Relaxed surfaces of SnO3K5 (C2/m)

Miller indices refer to the conventional cell with roughly a = 6.3 Å, b = 10.9 Å, c = 13.9 Å, beta = 101.2°. A slab's termination, or an adsorbate's site, needn't be the most stable one. Unless it was free, the lattice is the bulk crystal's, which may come from another functional.

A (001) slab (10 K, 6 O and 2 Sn atoms), relaxed in r2SCAN+rVV10:
18
Lattice="6.3913 0 0 -3.1173 5.5795 0 0 0 24.6757" pbc="T T F"
K 4.94 1.431 7.769
K 1.985 3.384 7.755
K -1.16 5.01 7.769
O 2.64 1.408 9.303
O -0.059 2.992 9.303
O 3.182 5.423 9.261
Sn 0.82 1.397 10.284
K 3.987 3.307 10.661
K 0.943 5.093 10.661
K 2.331 0.486 14.015
K -0.713 2.272 14.015
Sn 2.454 4.183 14.391
O 0.092 0.157 15.415
O 3.333 2.588 15.373
O 0.634 4.172 15.373
K 4.434 0.569 16.907
K 1.288 2.196 16.921
K -1.666 4.149 16.907

A (001) slab (10 K, 6 O and 2 Sn atoms), relaxed in r2SCAN+rVV10:
18
Lattice="6.3913 0 0 -3.1173 5.5795 0 0 0 25.8979" pbc="T T F"
K 4.032 3.239 7.769
K 0.861 5.099 7.769
Sn 0.805 1.372 8.109
O 5.378 1.377 9.088
O 1.731 2.949 9.074
O -1.421 5.367 9.088
K 3.056 1.369 10.674
K -0.295 3.336 10.674
K 2.926 4.987 10.669
K 4.969 1.415 15.224
K 1.982 3.377 15.229
K -1.188 5.029 15.224
O 2.647 1.408 16.81
O -0.062 2.998 16.81
O 3.177 5.415 16.824
Sn 0.829 1.413 17.789
K 4.047 3.265 18.129
K 0.877 5.125 18.129
